Relaxed structures from a DFT study of the etch step *HfF + HF(g) → *HfF-F + H (on 1 O) (HF splitting its H-F bond; once the site has reacted with 1 HF) on bare monoclinic HfO2(-111)

They can include metastable forms and reference structures, such as a clean host or a free molecule. Learned potentials proposed many of the starting structures, and made any amorphous part.

A slab (F2H2Hf36O72), relaxed in r2SCAN+rVV10 with the first 36 atoms held:
112
Lattice="11.8704 0 0 -4.9449 11.0328 0 0 0 25" pbc="T T F"
O 7.925 3.174 6
O 2.319 6.852 6
O -3.286 10.529 6
O 10.59 0.415 6.448
O 4.985 4.093 6.448
O -0.62 7.771 6.448
O 4.385 0.5 6.553
O -1.22 4.177 6.553
O 5.045 7.855 6.553
O 8.164 0.628 6.949
Hf 9.442 2.306 6.904
O 2.559 4.306 6.949
Hf 3.837 5.984 6.904
O -3.046 7.983 6.949
Hf -1.768 9.662 6.904
O 1.771 1.988 7.136
O 8.036 5.665 7.136
O 2.431 9.343 7.136
Hf 3.791 2.556 7.16
Hf -1.815 6.234 7.16
Hf 4.451 9.911 7.16
Hf 6.25 0.095 7.445
Hf 0.579 0.316 7.425
Hf 0.645 3.773 7.445
Hf 6.844 3.994 7.425
Hf 6.91 7.45 7.445
Hf 1.239 7.671 7.425
O 5.826 2.099 7.943
O 0.221 5.776 7.943
O 6.486 9.454 7.943
O -0.571 2.208 8.154
O 5.695 5.886 8.154
O 0.089 9.564 8.154
O 8.513 3.061 8.492
O 2.908 6.738 8.492
O -2.697 10.416 8.492
O 3.735 2.909 9.131
O -1.873 6.574 9.127
O 4.401 10.247 9.132
O 6.641 0.181 9.497
O 1.029 3.841 9.501
O 7.3 7.541 9.496
O 0.236 0.268 9.733
O 6.49 3.943 9.731
O 0.886 7.626 9.734
Hf 5.479 2.029 10.03
Hf 6.147 9.371 10.034
Hf -0.115 5.711 10.059
O 4.21 0.434 10.163
O -1.384 4.098 10.224
O 4.869 7.79 10.196
Hf -0.294 2.241 10.273
Hf 5.988 5.93 10.272
Hf 0.38 9.598 10.275
Hf 8.532 3.537 10.485
Hf 2.923 7.2 10.513
Hf -2.662 10.882 10.471
O 9.635 1.669 10.552
O 4.059 5.351 10.585
O -1.56 9.039 10.592
Hf 8.375 0.079 10.738
Hf 2.765 3.793 10.748
Hf -2.82 7.423 10.756
O 8.026 5.514 11.045
O 2.431 9.189 11.048
O 1.775 1.84 11.054
O 7.216 1.919 11.28
O 1.632 5.595 11.256
O -3.982 9.28 11.283
O 4.5 2.871 11.645
O -1.131 6.545 11.63
O 5.196 10.255 11.649
O -0.27 2.609 12.322
O 6.038 6.468 12.267
O 0.431 10.171 12.262
O 8.857 3.545 12.588
O 3.238 7.232 12.648
O -2.387 10.968 12.598
O 8.051 0.011 12.831
O 2.405 3.686 12.852
O -3.159 7.373 12.865
Hf 1.506 1.721 13.216
Hf 7.608 1.994 13.332
Hf 7.667 5.485 13.337
O 0.826 7.497 13.348
Hf 2.079 9.124 13.305
Hf -3.598 9.379 13.33
Hf 2.012 5.697 13.43
Hf 4.488 3.242 13.606
O 6.507 3.797 13.553
Hf 5.137 10.588 13.617
O 0.246 0.157 13.687
O 0.039 5.086 13.653
Hf -1.14 6.915 13.671
Hf -1.276 3.52 13.785
O 5.724 1.493 13.924
Hf 5.083 7.16 13.864
O 6.373 8.858 13.851
Hf -0.499 10.823 13.882
O 4.006 5.23 14.123
O 9.485 1.63 14.239
O -1.742 9.029 14.201
O 3.258 1.692 14.325
O -2.363 5.306 14.301
O 3.942 9.052 14.3
O 6.609 6.288 14.768
O 0.992 9.904 14.754
O 0.366 2.628 14.86
H 0.849 3.129 15.524
F 1.783 6.082 15.469
H 0.615 6.545 15.692
F -0.378 6.877 15.728

A slab (F2H2Hf36O72), relaxed in r2SCAN+rVV10 with the first 36 atoms held:
112
Lattice="11.8704 0 0 -4.9449 11.0328 0 0 0 25" pbc="T T F"
O 7.925 3.174 6
O 2.319 6.852 6
O -3.286 10.529 6
O 10.59 0.415 6.448
O 4.985 4.093 6.448
O -0.62 7.771 6.448
O 4.385 0.5 6.553
O -1.22 4.177 6.553
O 5.045 7.855 6.553
O 8.164 0.628 6.949
Hf 9.442 2.306 6.904
O 2.559 4.306 6.949
Hf 3.837 5.984 6.904
O -3.046 7.983 6.949
Hf -1.768 9.662 6.904
O 1.771 1.988 7.136
O 8.036 5.665 7.136
O 2.431 9.343 7.136
Hf 3.791 2.556 7.16
Hf -1.815 6.234 7.16
Hf 4.451 9.911 7.16
Hf 6.25 0.095 7.445
Hf 0.579 0.316 7.425
Hf 0.645 3.773 7.445
Hf 6.844 3.994 7.425
Hf 6.91 7.45 7.445
Hf 1.239 7.671 7.425
O 5.826 2.099 7.943
O 0.221 5.776 7.943
O 6.486 9.454 7.943
O -0.571 2.208 8.154
O 5.695 5.886 8.154
O 0.089 9.564 8.154
O 8.513 3.061 8.492
O 2.908 6.738 8.492
O -2.697 10.416 8.492
O 3.728 2.902 9.141
O -1.869 6.554 9.128
O 4.398 10.251 9.131
O 6.633 0.185 9.5
O 1.037 3.844 9.506
O 7.294 7.537 9.489
O 0.233 0.267 9.732
O 6.489 3.939 9.732
O 0.887 7.615 9.737
Hf 5.465 2.036 10.05
Hf -0.097 5.694 10.043
Hf 6.138 9.373 10.033
O 4.214 0.426 10.203
O -1.379 4.103 10.241
O 4.863 7.791 10.197
Hf -0.292 2.238 10.276
Hf 5.984 5.922 10.264
Hf 0.378 9.595 10.272
O 9.633 1.669 10.549
Hf 8.532 3.532 10.486
Hf 2.92 7.203 10.517
Hf -2.669 10.872 10.473
O 4.053 5.357 10.587
O -1.573 9.027 10.552
Hf 8.367 0.076 10.741
Hf -2.838 7.427 10.732
Hf 2.786 3.778 10.787
O 8.039 5.506 11.031
O 2.424 9.198 11.035
O 1.772 1.831 11.066
O 7.217 1.92 11.287
O 1.626 5.582 11.294
O -3.995 9.266 11.273
O -1.082 6.6 11.618
O 5.189 10.259 11.648
O 4.505 2.877 11.674
O 6.073 6.49 12.237
O -0.291 2.59 12.318
O 0.395 10.043 12.29
O 8.843 3.556 12.604
O 3.157 7.28 12.641
O -2.406 10.907 12.581
O 8.034 0 12.836
O -3.157 7.36 12.829
O 2.406 3.649 12.895
Hf 1.499 1.694 13.225
Hf 7.592 1.99 13.337
Hf 7.654 5.482 13.342
Hf 2.072 9.118 13.347
Hf -3.599 9.354 13.329
Hf 2.011 5.665 13.453
O 6.504 3.789 13.608
O 0.002 5.08 13.628
Hf -1.139 6.874 13.59
Hf 5.136 10.59 13.618
O 0.242 0.149 13.708
Hf 4.475 3.223 13.706
O 0.858 7.434 13.711
Hf -1.282 3.491 13.787
Hf 5.078 7.174 13.813
O 6.37 8.867 13.824
O 5.713 1.466 13.891
O 4.062 5.316 13.932
Hf -0.521 10.79 13.892
O 9.48 1.622 14.239
O -1.74 8.972 14.224
O 3.251 1.575 14.273
O -2.359 5.343 14.323
O 3.945 9.053 14.311
O 6.597 6.316 14.749
O 1.003 9.942 14.784
O 0.378 2.654 14.855
H 0.888 3.327 15.33
F 1.996 5.011 15.458
H 3.121 4.298 15.783
F 3.885 3.638 15.869

A slab (F2H2Hf36O72), relaxed in r2SCAN+rVV10 with the first 36 atoms held:
112
Lattice="11.8704 0 0 -4.9449 11.0328 0 0 0 25" pbc="T T F"
O 7.925 3.174 6
O 2.319 6.852 6
O -3.286 10.529 6
O 10.59 0.415 6.448
O 4.985 4.093 6.448
O -0.62 7.771 6.448
O 4.385 0.5 6.553
O -1.22 4.177 6.553
O 5.045 7.855 6.553
O 8.164 0.628 6.949
Hf 9.442 2.306 6.904
O 2.559 4.306 6.949
Hf 3.837 5.984 6.904
O -3.046 7.983 6.949
Hf -1.768 9.662 6.904
O 1.771 1.988 7.136
O 8.036 5.665 7.136
O 2.431 9.343 7.136
Hf 3.791 2.556 7.16
Hf -1.815 6.234 7.16
Hf 4.451 9.911 7.16
Hf 6.25 0.095 7.445
Hf 0.579 0.316 7.425
Hf 0.645 3.773 7.445
Hf 6.844 3.994 7.425
Hf 6.91 7.45 7.445
Hf 1.239 7.671 7.425
O 5.826 2.099 7.943
O 0.221 5.776 7.943
O 6.486 9.454 7.943
O -0.571 2.208 8.154
O 5.695 5.886 8.154
O 0.089 9.564 8.154
O 8.513 3.061 8.492
O 2.908 6.738 8.492
O -2.697 10.416 8.492
O 3.729 2.9 9.131
O -1.867 6.57 9.123
O 4.398 10.243 9.131
O 6.64 0.18 9.497
O 1.033 3.842 9.501
O 7.293 7.544 9.497
O 0.235 0.269 9.726
O 6.486 3.945 9.734
O 0.888 7.621 9.738
Hf 5.481 2.03 10.025
Hf -0.1 5.699 10.038
Hf 6.142 9.375 10.033
O 4.214 0.428 10.176
O -1.379 4.101 10.219
O 4.87 7.788 10.216
Hf -0.296 2.238 10.275
Hf 5.98 5.933 10.303
Hf 0.382 9.595 10.276
Hf 8.53 3.544 10.481
Hf 2.926 7.195 10.526
Hf -2.661 10.878 10.473
O 9.636 1.673 10.551
O 4.045 5.348 10.579
O -1.56 9.029 10.583
Hf 8.374 0.083 10.736
Hf -2.84 7.43 10.729
Hf 2.763 3.788 10.756
O 8.033 5.518 11.026
O 1.769 1.827 11.058
O 2.434 9.185 11.053
O 7.22 1.931 11.274
O 1.623 5.596 11.272
O -3.985 9.284 11.277
O 4.498 2.87 11.632
O -1.117 6.545 11.614
O 5.201 10.271 11.637
O -0.269 2.625 12.325
O 6.015 6.419 12.302
O 0.424 10.125 12.271
O 8.864 3.558 12.588
O -2.38 10.943 12.605
O 3.221 7.239 12.688
O 8.049 0.024 12.817
O 2.383 3.661 12.85
O -3.163 7.368 12.821
Hf 1.511 1.708 13.222
Hf 7.615 1.998 13.328
Hf 7.652 5.487 13.334
Hf 2.09 9.123 13.318
Hf -3.597 9.357 13.331
Hf 2.03 5.676 13.454
O 0.827 7.484 13.47
Hf 4.497 3.214 13.591
O 6.522 3.779 13.59
Hf -1.132 6.894 13.574
Hf 5.144 10.603 13.604
O 0.256 0.148 13.687
O 0.051 5.102 13.74
Hf -1.276 3.513 13.794
O 5.731 1.461 13.885
O 6.374 8.853 13.851
Hf -0.494 10.807 13.886
O 4.047 5.167 14.022
Hf 5.078 7.166 13.982
O 9.493 1.643 14.239
O -1.731 8.971 14.207
O 3.262 1.67 14.327
O -2.341 5.336 14.299
O 3.947 9.112 14.272
O 6.671 6.309 14.786
O 1 9.912 14.768
O 0.367 2.614 14.865
H 0.853 3.136 15.51
F 2.037 5.988 15.505
H 3.18 6.506 15.87
F 4.087 6.983 15.965

A slab (F2H2Hf36O72), relaxed in r2SCAN+rVV10 with the first 36 atoms held:
112
Lattice="11.8704 0 0 -4.9449 11.0328 0 0 0 25" pbc="T T F"
O 7.925 3.174 6
O 2.319 6.852 6
O -3.286 10.529 6
O 10.59 0.415 6.448
O 4.985 4.093 6.448
O -0.62 7.771 6.448
O 4.385 0.5 6.553
O -1.22 4.177 6.553
O 5.045 7.855 6.553
O 8.164 0.628 6.949
Hf 9.442 2.306 6.904
O 2.559 4.306 6.949
Hf 3.837 5.984 6.904
O -3.046 7.983 6.949
Hf -1.768 9.662 6.904
O 1.771 1.988 7.136
O 8.036 5.665 7.136
O 2.431 9.343 7.136
Hf 3.791 2.556 7.16
Hf -1.815 6.234 7.16
Hf 4.451 9.911 7.16
Hf 6.25 0.095 7.445
Hf 0.579 0.316 7.425
Hf 0.645 3.773 7.445
Hf 6.844 3.994 7.425
Hf 6.91 7.45 7.445
Hf 1.239 7.671 7.425
O 5.826 2.099 7.943
O 0.221 5.776 7.943
O 6.486 9.454 7.943
O -0.571 2.208 8.154
O 5.695 5.886 8.154
O 0.089 9.564 8.154
O 8.513 3.061 8.492
O 2.908 6.738 8.492
O -2.697 10.416 8.492
O 3.725 2.892 9.133
O -1.865 6.556 9.122
O 4.383 10.21 9.132
O 6.625 0.17 9.498
O 1.035 3.846 9.509
O 7.286 7.54 9.493
O 0.233 0.259 9.727
O 6.487 3.935 9.731
O 0.888 7.619 9.723
Hf 5.472 2.026 10.025
Hf -0.091 5.705 10.048
Hf 6.13 9.369 10.038
O 4.213 0.423 10.231
Hf -0.291 2.228 10.274
O -1.363 4.097 10.263
Hf 5.991 5.914 10.296
O 4.881 7.778 10.272
Hf 0.372 9.582 10.27
O 9.627 1.66 10.514
Hf 8.539 3.522 10.467
Hf 2.93 7.196 10.547
O -1.588 9.037 10.541
Hf -2.675 10.868 10.479
O 4.048 5.353 10.581
Hf 8.365 0.07 10.729
Hf -2.844 7.433 10.721
Hf 2.764 3.796 10.767
O 8.078 5.498 10.991
O 1.774 1.823 11.062
O 2.401 9.174 11.061
O 7.218 1.92 11.266
O 1.651 5.628 11.283
O -4.016 9.262 11.295
O 4.505 2.883 11.626
O -1.091 6.639 11.59
O 5.197 10.295 11.639
O -0.315 2.489 12.324
O 6.057 6.272 12.294
O 0.351 9.989 12.311
O 8.841 3.543 12.588
O -2.465 10.897 12.615
O 2.38 3.637 12.845
O -3.192 7.329 12.812
O 3.222 7.335 12.826
O 3.072 11.017 12.786
Hf 1.48 1.697 13.228
Hf 7.587 1.958 13.321
Hf 7.714 5.388 13.275
O -0.01 5.059 13.442
Hf 1.986 9.126 13.371
Hf -3.692 9.311 13.354
Hf 2.019 5.647 13.536
Hf 4.486 3.159 13.591
O 6.52 3.717 13.631
Hf -1.149 6.86 13.564
Hf 5.137 10.664 13.609
O 0.823 7.426 13.695
O 0.227 0.12 13.779
O 5.691 1.391 13.803
Hf -1.262 3.503 13.771
O 6.193 8.824 13.837
Hf -0.597 10.77 13.896
O 4.074 5.117 14.029
Hf 5.155 6.934 14.048
O 9.479 1.624 14.215
O -1.83 8.957 14.219
O 3.241 1.625 14.319
O -2.308 5.313 14.312
O 3.706 9.573 14.637
O 0.39 2.702 14.84
O 6.786 6.196 14.789
O 0.877 9.899 14.809
H 0.907 3.395 15.293
H 3.873 8.905 15.343
F 1.741 5.104 15.399
F 4.179 7.393 15.733
